Relaxed structures from a DFT study of these cases:
- the reaction C3H9Si* + H2 → C3H10Si + H* at a full inhibitor layer of (dimethylamino)trimethylsilane (bound by SiMe3(NMe2) + H* → SiC3H9* + C2H7N; 0.7 per nm²) on methylated amorphous SiO2 (a model of SiOCH), with 2.8 Si-CH3 and 1.4 OH per nm²
- H2 adsorbed on a full inhibitor layer of (dimethylamino)trimethylsilane (bound by SiMe3(NMe2) + H* → SiC3H9* + C2H7N; 0.7 per nm²) on methylated amorphous SiO2 (a model of SiOCH), with 2.8 Si-CH3 and 1.4 OH per nm²

They can include metastable forms and reference structures, such as a clean host or a free molecule. Learned potentials proposed many of the starting structures, and made any amorphous part.

A slab (C7H28O56Si30), relaxed in r2SCAN+rVV10 with the first 34 atoms held:
121
Lattice="12.0481 0 0 -0.1842 12.0409 0 0 0 30" pbc="T T F"
H 6.495 8.504 6
H 1.397 2.37 6.221
H 5.891 4.253 6.189
H 11.44 11.547 6.235
O 0.269 11.591 6.618
O 0.771 2.226 6.933
O 8.161 3.645 7.092
H 10.633 4.226 7.212
Si 6.606 3.958 7.436
Si 6.571 8.685 7.449
Si 0.771 0.764 7.654
O 7.192 10.182 7.744
H 2.94 4.14 7.884
Si 9.444 3.98 8.027
O 5.941 2.668 8.148
O 7.549 7.546 8.092
O 5.076 8.57 8.086
O 2.237 0.405 8.21
O 6.488 5.182 8.481
O 9.145 0.083 8.704
O 11.695 0.874 8.784
O 9.067 5.368 8.81
O 3.884 10.753 8.875
O 9.703 2.679 8.951
Si 7.654 6.183 8.968
Si 7.948 10.878 9.001
Si 3.326 0.06 9.346
Si 10.2 1.178 9.301
Si 4.285 9.267 9.312
O 8.806 9.659 9.647
O 2.968 8.441 9.835
O 6.863 11.426 10.101
O 5.329 9.28 10.562
O 2.308 11.819 10.685
Si 3.015 4.299 9.331
O 3.012 5.894 9.468
O 4.473 1.164 9.663
Si 5.368 2.515 9.67
O 4.384 3.745 9.99
O 1.803 3.602 10.155
O 7.304 6.466 10.515
Si 2.85 7.024 10.581
O 6.538 2.631 10.809
O 10.325 1.085 10.904
Si 9.202 9.482 11.212
O 1.409 6.79 11.292
O 11.729 3.255 11.546
O 10.681 10.029 11.475
O 4.136 7.033 11.583
Si 1.299 3.315 11.67
O 9.019 7.968 11.72
Si 7.092 11.468 11.715
Si 10.47 2.326 11.934
O 9.045 3.153 11.875
Si 4.97 8.401 11.917
Si 7.58 2.414 12.037
Si 7.674 7.093 11.951
Si 2.005 0.296 12.13
O 7.932 0.848 12.058
O 8.176 10.352 12.096
O 1.972 1.93 12.216
O 0.314 11.839 12.331
O 6.41 7.967 12.518
O 1.682 4.573 12.651
O 5.864 11.269 12.746
Si 1.155 6.122 12.755
Si 11.435 10.608 12.78
O 3.978 9.249 12.867
O 7.997 5.961 13.031
O 0.287 9.36 13.272
O 2.735 11.615 13.259
O 10.767 1.81 13.422
O 11.694 6.132 13.356
O 7.076 2.76 13.54
H 9.219 3.891 13.743
O 1.929 7.169 13.746
O 10.405 11.233 13.881
Si 3.356 10.28 13.954
Si 1.134 8.482 14.34
Si 5.962 11.252 14.412
Si 10.323 0.69 14.508
O 9.178 4.287 14.624
Si 8.497 5.773 14.571
H 7.04 9.115 14.727
H 8.269 10.372 14.712
O 8.767 0.991 14.814
O 6.216 0.734 14.931
Si 7.382 1.859 14.905
Si 11.29 6.499 14.931
O 9.699 6.821 14.947
O 2.266 9.499 14.878
O 4.526 10.719 14.95
C 7.266 10.131 15.054
H 2.227 1.066 15.325
H 6.226 5.461 15.428
O 0.051 7.871 15.374
H 1.57 2.67 15.656
C 7.098 6.046 15.727
H 6.817 7.101 15.709
O 11.167 0.852 15.843
H 11.414 4.193 15.768
C 1.825 1.71 16.111
H 0.861 5.099 16.097
C 11.818 5.158 16.073
H 7.248 10.153 16.146
C 7.264 2.762 16.496
H 6.361 3.37 16.548
H 8.13 3.388 16.693
H 0.974 10.644 16.723
H 2.632 1.883 16.828
H 7.355 5.79 16.755
Si 0.349 0.935 16.939
H 11.48 5.373 17.09
H 7.195 2.004 17.28
C 0.546 11.253 17.521
H 11.694 10.752 17.884
H 11.496 2.975 18.016
H 1.271 11.271 18.339
C 11.779 1.976 18.353
H 10.901 1.517 18.813
H 0.492 2.088 19.128

A slab (C7H30O56Si30), relaxed in r2SCAN+rVV10 with the first 34 atoms held:
123
Lattice="12.0481 0 0 -0.1842 12.0409 0 0 0 30" pbc="T T F"
H 6.495 8.504 6
H 1.397 2.37 6.221
H 5.891 4.253 6.189
H 11.44 11.547 6.235
O 0.269 11.591 6.618
O 0.771 2.226 6.933
O 8.161 3.645 7.092
H 10.633 4.226 7.212
Si 6.606 3.958 7.436
Si 6.571 8.685 7.449
Si 0.771 0.764 7.654
O 7.192 10.182 7.744
H 2.94 4.14 7.884
Si 9.444 3.98 8.027
O 5.941 2.668 8.148
O 7.549 7.546 8.092
O 5.076 8.57 8.086
O 2.237 0.405 8.21
O 6.488 5.182 8.481
O 9.145 0.083 8.704
O 11.695 0.874 8.784
O 9.067 5.368 8.81
O 3.884 10.753 8.875
O 9.703 2.679 8.951
Si 7.654 6.183 8.968
Si 7.948 10.878 9.001
Si 3.326 0.06 9.346
Si 10.2 1.178 9.301
Si 4.285 9.267 9.312
O 8.806 9.659 9.647
O 2.968 8.441 9.835
O 6.863 11.426 10.101
O 5.329 9.28 10.562
O 2.308 11.819 10.685
Si 3.016 4.299 9.332
O 3.015 5.894 9.47
O 4.474 1.164 9.663
Si 5.369 2.514 9.671
O 4.384 3.744 9.99
O 1.802 3.606 10.155
O 7.302 6.467 10.514
Si 2.85 7.024 10.582
O 6.54 2.63 10.812
O 10.326 1.085 10.904
Si 9.202 9.48 11.212
O 1.409 6.79 11.294
O 10.682 10.025 11.468
O 11.73 3.253 11.55
O 4.135 7.034 11.586
Si 1.3 3.316 11.67
O 9.018 7.967 11.72
Si 7.093 11.467 11.715
Si 10.473 2.321 11.94
O 9.049 3.15 11.882
Si 7.671 7.093 11.95
Si 4.969 8.403 11.918
Si 7.583 2.411 12.04
Si 2.004 0.298 12.129
O 7.936 0.846 12.058
O 8.175 10.35 12.096
O 1.975 1.931 12.212
O 0.311 11.842 12.325
O 6.408 7.969 12.517
O 1.681 4.574 12.653
O 5.862 11.273 12.745
Si 1.155 6.122 12.758
Si 11.437 10.607 12.771
O 3.977 9.253 12.866
O 7.989 5.959 13.029
O 0.298 9.362 13.256
O 2.731 11.619 13.26
O 10.775 1.802 13.428
O 11.693 6.133 13.358
O 7.081 2.755 13.544
H 9.22 3.898 13.739
O 1.927 7.169 13.749
O 10.403 11.225 13.87
Si 3.355 10.285 13.954
Si 1.135 8.487 14.334
Si 5.962 11.251 14.412
Si 10.329 0.677 14.51
O 9.184 4.296 14.62
Si 8.495 5.779 14.568
H 7.04 9.111 14.697
H 8.267 10.37 14.728
O 8.776 0.987 14.818
O 6.225 0.731 14.937
Si 7.391 1.854 14.909
Si 11.282 6.513 14.926
O 9.691 6.837 14.934
O 2.266 9.501 14.877
O 4.523 10.726 14.95
C 7.259 10.121 15.047
H 2.258 1.286 15.191
H 1.317 2.777 15.238
H 6.235 5.444 15.444
O 0.041 7.889 15.363
C 7.098 6.045 15.729
H 6.802 7.096 15.699
O 11.177 0.809 15.848
H 11.374 4.228 15.811
C 1.734 1.978 15.854
H 0.836 5.111 16.122
C 11.795 5.191 16.094
H 7.224 10.12 16.139
H 2.486 2.422 16.512
C 7.278 2.759 16.5
H 6.364 3.35 16.563
H 8.134 3.401 16.687
H 10.174 9.361 16.691
H 1.181 10.855 16.669
Si 0.419 1.1 16.839
H 7.367 5.807 16.759
H 11.459 5.436 17.105
H 9.888 9.909 17.105
H 7.232 2 17.285
C 0.876 11.52 17.479
H 11.395 3.065 17.917
H 0.126 11 18.077
H 1.754 11.683 18.111
C 11.834 2.127 18.257
H 11.068 1.577 18.808
H 0.589 2.368 18.958

A slab (C7H30O56Si30), relaxed in r2SCAN+rVV10 with the first 34 atoms held:
123
Lattice="12.0481 0 0 -0.1842 12.0409 0 0 0 30" pbc="T T F"
H 6.495 8.504 6
H 1.397 2.37 6.221
H 5.891 4.253 6.189
H 11.44 11.547 6.235
O 0.269 11.591 6.618
O 0.771 2.226 6.933
O 8.161 3.645 7.092
H 10.633 4.226 7.212
Si 6.606 3.958 7.436
Si 6.571 8.685 7.449
Si 0.771 0.764 7.654
O 7.192 10.182 7.744
H 2.94 4.14 7.884
Si 9.444 3.98 8.027
O 5.941 2.668 8.148
O 7.549 7.546 8.092
O 5.076 8.57 8.086
O 2.237 0.405 8.21
O 6.488 5.182 8.481
O 9.145 0.083 8.704
O 11.695 0.874 8.784
O 9.067 5.368 8.81
O 3.884 10.753 8.875
O 9.703 2.679 8.951
Si 7.654 6.183 8.968
Si 7.948 10.878 9.001
Si 3.326 0.06 9.346
Si 10.2 1.178 9.301
Si 4.285 9.267 9.312
O 8.806 9.659 9.647
O 2.968 8.441 9.835
O 6.863 11.426 10.101
O 5.329 9.28 10.562
O 2.308 11.819 10.685
Si 3.016 4.298 9.33
O 3.012 5.893 9.468
O 4.472 1.164 9.662
Si 5.366 2.514 9.669
O 4.385 3.746 9.99
O 1.804 3.596 10.149
O 7.306 6.462 10.517
Si 2.848 7.023 10.579
O 6.536 2.624 10.807
O 10.325 1.089 10.904
Si 9.201 9.482 11.213
O 1.404 6.792 11.286
O 11.727 3.265 11.535
O 10.678 10.03 11.486
O 4.133 7.032 11.583
Si 1.298 3.315 11.664
O 9.019 7.967 11.718
Si 7.093 11.468 11.714
Si 10.466 2.339 11.923
O 9.038 3.159 11.866
Si 4.969 8.4 11.917
Si 7.578 2.412 12.034
Si 7.675 7.09 11.951
Si 2.003 0.293 12.133
O 7.936 0.847 12.063
O 8.172 10.349 12.097
O 1.964 1.928 12.213
O 0.313 11.831 12.336
O 6.408 7.962 12.517
O 1.688 4.575 12.64
Si 1.156 6.121 12.749
O 5.862 11.27 12.742
Si 11.425 10.612 12.794
O 3.979 9.248 12.868
O 8.006 5.964 13.036
O 0.257 9.361 13.311
O 2.734 11.614 13.261
O 10.759 1.831 13.414
O 11.697 6.119 13.356
O 7.068 2.759 13.534
O 1.926 7.174 13.736
H 9.211 3.885 13.758
O 10.39 11.254 13.883
Si 3.353 10.278 13.955
Si 1.13 8.476 14.353
Si 5.963 11.249 14.407
Si 10.323 0.718 14.501
O 9.152 4.276 14.64
Si 8.497 5.774 14.579
H 7.078 9.121 14.671
H 8.278 10.403 14.744
O 8.773 1.023 14.842
O 6.223 0.728 14.931
Si 7.372 1.87 14.907
Si 11.303 6.466 14.937
O 2.267 9.494 14.881
O 4.529 10.715 14.948
O 9.714 6.801 14.962
C 7.271 10.128 15.045
H 6.217 5.501 15.426
O 0.066 7.835 15.391
H 11.427 4.145 15.749
C 7.095 6.074 15.726
H 6.829 7.133 15.696
O 11.233 0.903 15.8
H 0.876 5.042 16.069
C 11.833 5.107 16.058
H 7.214 10.106 16.136
C 7.203 2.788 16.486
H 6.308 3.41 16.488
H 8.067 3.406 16.714
H 7.342 5.824 16.758
H 11.4 10.047 16.849
H 0.957 10.779 16.854
H 11.509 5.312 17.082
H 7.083 2.04 17.273
Si 11.456 0.423 17.369
C -0.011 10.773 17.361
H 1.483 1.736 17.616
H 5.118 11.56 17.562
H 8.921 11.758 17.697
H 0.082 2.675 18.134
C 9.793 0.395 18.21
H 9.338 1.388 18.216
C 0.532 1.68 18.151
H 5.472 11.575 18.215
H 0.154 10.406 18.377
H 9.879 0.059 19.246
H 0.749 1.426 19.191
